Relaxed surfaces of Fe4CoB3 (Cmcm)

Miller indices refer to the conventional cell with roughly a = 2.9 Å, b = 33.6 Å, c = 2.9 Å. A slab's termination, or an adsorbate's site, needn't be the most stable one. Unless it was free, the lattice is the bulk crystal's, which may come from another functional.

A (131) slab (36 B, 12 Co and 48 Fe atoms, net moment 132.4 μB), relaxed in r2SCAN:
96
Lattice="4.1017 0 0 -1.0422 17.2916 0 0 0 25.7289" pbc="T T F"
B 2.552 4.939 7.084
Fe 0.553 5.549 7.298
B 1.529 1.009 7.39
Fe 3.63 1.585 7.596
B 3.61 3.712 7.612
Co 2.58 6.953 7.622
B -0.52 14.368 7.717
Fe 1.568 3.097 7.782
Fe 0.529 8.25 7.757
Fe 1.575 14.943 7.912
Fe 2.578 9.735 8.024
B 1.544 17.069 7.952
Fe -0.495 16.464 8.097
Co 0.526 11.008 8.323
B 0.521 13.136 8.303
Fe 2.595 12.536 8.441
B 0.493 4.44 9.051
Fe 2.572 5.105 9.241
B 3.574 0.538 9.361
Fe 1.551 1.176 9.541
Co 0.52 6.592 9.516
B 1.51 13.91 9.688
Fe 3.583 2.722 9.786
Fe 2.575 7.92 9.75
B 1.535 3.321 9.921
Fe -0.51 14.558 9.866
Fe 0.523 9.354 9.994
Fe 1.52 16.102 10.107
Co 2.568 10.683 10.207
B -0.528 16.699 10.238
Fe 0.509 12.177 10.446
B 2.556 12.805 10.578
B 2.561 4.107 11.124
Fe 0.514 4.734 11.222
B 1.539 0.218 11.436
Fe 3.59 0.804 11.527
Co 2.568 6.237 11.51
Fe 1.546 2.354 11.838
Fe 0.52 7.539 11.751
B -0.517 13.605 11.762
B 3.595 2.938 11.946
Fe 1.53 14.195 11.852
Fe 2.571 9.018 11.996
Co 0.521 10.32 12.213
Fe -0.514 15.744 12.161
B 1.533 16.332 12.271
Fe 2.571 11.819 12.486
B 0.519 12.439 12.599
B 0.523 3.758 13.13
Fe 2.573 4.378 13.243
Co 0.522 5.877 13.516
B 2.568 17.157 13.458
Fe 1.556 0.453 13.568
Fe 2.573 7.179 13.732
B 1.549 13.259 13.783
Fe 3.614 2.002 13.877
Fe -0.504 13.844 13.891
B 1.56 2.592 13.967
Fe 0.522 8.658 13.978
Co 2.576 9.96 14.219
Fe 1.554 15.393 14.201
B -0.497 15.979 14.293
Fe 0.529 11.463 14.507
B 2.583 12.09 14.604
B 2.588 3.392 15.151
Fe 0.534 4.02 15.282
Co 2.576 5.514 15.522
B 0.528 16.79 15.491
Fe 3.624 0.096 15.622
Fe 0.52 6.843 15.735
B -0.493 12.876 15.808
Fe 1.552 1.639 15.863
Fe 1.561 13.475 15.943
B 3.634 2.287 16.04
Fe 2.569 8.277 15.978
Co 0.522 9.605 16.212
Fe -0.508 15.021 16.188
B 1.57 15.659 16.368
Fe 2.571 11.092 16.488
B 0.55 11.757 16.678
Fe 2.549 3.661 17.288
B 0.521 3.061 17.426
Co 0.516 5.19 17.406
Fe 0.495 17.025 17.632
Fe 2.566 6.462 17.705
Fe 3.569 1.254 17.816
B 2.558 16.42 17.777
Fe -0.526 13.1 17.946
B 1.562 1.829 18.011
Fe 0.513 7.947 17.972
Co 2.564 9.244 18.107
B 1.534 12.485 18.117
Fe 1.514 14.612 18.133
B -0.486 15.188 18.339
Fe 0.489 10.648 18.431
B 2.592 11.258 18.645

A (111) slab (30 B, 10 Co and 40 Fe atoms, net moment 111.5 μB), relaxed in r2SCAN:
80
Lattice="4.1017 0 0 1.0198 17.0467 0 0 0 23.7487" pbc="T T F"
B 1.544 13.876 7.051
Fe 3.636 14.491 7.195
B 3.599 16.575 7.198
Fe 1.582 15.956 7.28
B 0.528 4.455 7.512
Fe 2.621 5.086 7.649
Co 0.539 6.521 7.806
Fe 2.589 7.833 7.794
B 2.593 12.746 7.799
Fe 4.639 9.342 7.896
Fe 4.659 12.167 8.009
B 3.622 0.589 8.069
Co 2.588 10.642 8.056
B 1.569 3.292 8.207
Fe 1.587 1.115 8.328
Fe 3.637 2.726 8.416
B 3.58 13.672 9.093
Fe 1.556 14.338 9.187
Fe 3.601 15.893 9.278
B 1.526 16.554 9.254
B 2.55 4.197 9.524
Fe 0.528 4.878 9.631
Co 2.579 6.389 9.727
Fe 0.531 7.732 9.81
Fe 2.581 9.188 9.892
Co 4.627 10.533 9.962
Fe 2.567 12.049 10.041
B 4.618 12.684 10.114
B 1.54 0.406 10.366
Fe 3.587 1.009 10.358
Fe 1.538 2.582 10.44
B 3.589 3.183 10.518
B 1.539 13.626 11.207
Fe 3.592 14.219 11.216
Fe 1.543 15.787 11.304
B 3.587 16.379 11.355
B 0.52 4.119 11.614
Fe 2.576 4.75 11.638
Co 0.528 6.27 11.758
Fe 2.578 7.589 11.839
Fe 4.628 9.088 11.91
Co 2.576 10.407 11.991
Fe 4.63 11.927 12.11
B 2.584 12.558 12.134
B 3.619 0.297 12.394
Fe 1.561 0.889 12.444
Fe 3.614 2.458 12.533
B 1.566 3.05 12.542
B 3.617 13.494 13.231
Fe 1.566 14.094 13.308
Fe 3.619 15.668 13.391
B 1.565 16.27 13.383
B 2.588 3.993 13.635
Fe 0.537 4.628 13.707
Co 2.579 6.143 13.787
Fe 0.523 7.489 13.857
Fe 2.573 8.944 13.938
Co 4.627 10.287 14.022
Fe 2.576 11.799 14.118
B 4.656 12.48 14.225
B 1.579 0.122 14.495
Fe 3.605 0.784 14.471
Fe 1.549 2.339 14.562
B 3.626 3.004 14.655
Fe 3.569 13.95 15.333
Fe 1.517 15.561 15.421
B 1.536 13.385 15.542
Fe 2.547 4.509 15.74
Co 0.516 6.034 15.693
B 3.584 16.088 15.679
B 0.512 3.93 15.949
Fe 2.567 7.335 15.853
Co 2.565 10.155 15.943
Fe 4.617 8.844 15.955
Fe 4.585 11.59 16.099
B 2.576 12.221 16.237
Fe 1.523 0.721 16.468
B 3.607 0.101 16.551
Fe 3.57 2.186 16.554
B 1.561 2.801 16.697

A (151) slab (36 B, 12 Co and 48 Fe atoms, net moment 132.6 μB), relaxed in r2SCAN:
96
Lattice="4.1017 0 0 0.9974 17.7714 0 0 0 25.4946" pbc="T T F"
Fe 4.615 10.502 7.226
B 1.515 15.122 7.37
B 1.525 1.281 7.485
B 2.546 5.206 7.611
Fe 3.615 15.664 7.631
Co 2.567 11.757 7.652
Fe 3.626 1.827 7.753
B 2.558 13.84 7.813
Fe 0.547 5.794 7.894
Fe 4.633 13.229 7.897
B 3.58 17.767 7.912
B 3.606 3.933 8.008
Fe 1.541 17.154 7.989
Fe 1.564 3.31 8.108
Co 2.574 7.154 8.346
Fe 0.52 8.405 8.648
Fe 2.569 9.805 8.955
B 3.549 14.434 9.286
B 3.569 0.593 9.396
Co 4.612 11.147 9.435
B 0.487 4.503 9.519
Fe 1.531 15.055 9.531
Fe 1.548 1.204 9.643
Fe 2.568 5.146 9.773
Fe 2.551 12.612 9.848
Fe 3.557 16.562 9.942
B 4.597 13.228 10.044
Fe 3.581 2.715 10.059
B 1.51 17.141 10.137
Co 0.514 6.579 10.232
B 1.533 3.296 10.255
Fe 2.569 7.865 10.589
Fe 4.617 9.289 10.995
B 1.522 13.888 11.31
B 1.537 0.037 11.419
Co 2.566 10.561 11.357
B 2.557 3.945 11.54
Fe 3.569 14.462 11.459
Fe 3.588 0.61 11.575
Fe 0.51 4.559 11.709
Fe 4.614 12.019 11.817
Fe 1.525 15.97 11.938
Fe 1.542 2.119 12.049
B 2.561 12.629 12.005
B 3.572 16.541 12.112
B 3.591 2.689 12.225
Co 2.564 6.014 12.172
Fe 0.516 7.281 12.551
Fe 2.566 8.715 12.944
Co 4.619 9.982 13.323
B 3.593 13.307 13.269
Fe 1.539 13.877 13.446
B 4.609 17.226 13.383
B 0.521 3.368 13.49
Fe 1.557 0.027 13.557
Fe 2.57 3.977 13.677
Fe 2.572 11.438 13.786
Fe 3.596 15.386 13.92
Fe 3.614 1.535 14.036
B 4.626 12.052 13.955
Co 0.516 5.436 14.138
B 1.545 15.959 14.076
B 1.56 2.109 14.185
Fe 2.566 6.708 14.499
Fe 0.513 8.131 14.905
B 1.549 12.7 15.239
Co 2.568 9.417 15.262
Fe 3.602 13.282 15.435
B 2.57 16.627 15.357
B 2.587 2.768 15.45
Fe 0.531 3.385 15.646
Fe 4.624 17.206 15.553
Fe 4.616 10.85 15.721
Fe 1.534 14.792 15.852
Fe 1.551 0.941 15.964
B 2.595 11.494 15.976
Co 2.572 4.849 16.059
B 3.614 15.403 16.099
B 3.634 1.562 16.209
Fe 0.513 6.192 16.539
Fe 2.562 7.591 16.846
Co 0.507 8.843 17.148
Fe 1.518 12.687 17.387
B 3.577 12.063 17.486
Fe 2.539 16.613 17.506
Fe 2.551 2.767 17.598
Fe 2.535 10.202 17.6
B 4.601 16.001 17.582
B 0.523 2.156 17.681
Fe 3.558 14.17 17.741
Co 0.515 4.24 17.842
Fe 3.569 0.332 17.864
B 4.638 10.791 17.884
B 1.557 14.716 18.01
B 1.567 0.874 18.124
Fe 2.569 5.495 18.268

A (010) slab (6 B, 2 Co and 8 Fe atoms, net moment 21.2 μB), relaxed in r2SCAN with the first 7 atoms held:
16
Lattice="2.8924 0 0 0 2.9083 0 0 0 29.6319" pbc="T T F"
Fe 0 0.727 12.695
B 1.446 2.181 13.331
B 1.446 0.727 14.331
Fe 0 2.181 14.934
Fe 1.446 0.727 16.519
B 0 2.181 17.121
B 0 0.727 18.135
Co 0 0.727 7.126
Fe 1.446 2.181 8.333
Fe 0 0.727 9.866
Co 1.446 2.181 11.164
Fe 1.446 2.181 18.757
Fe 0 0.727 20.308
B 1.446 2.181 20.974
B 1.446 0.727 22.062
Fe 0 2.181 22.42
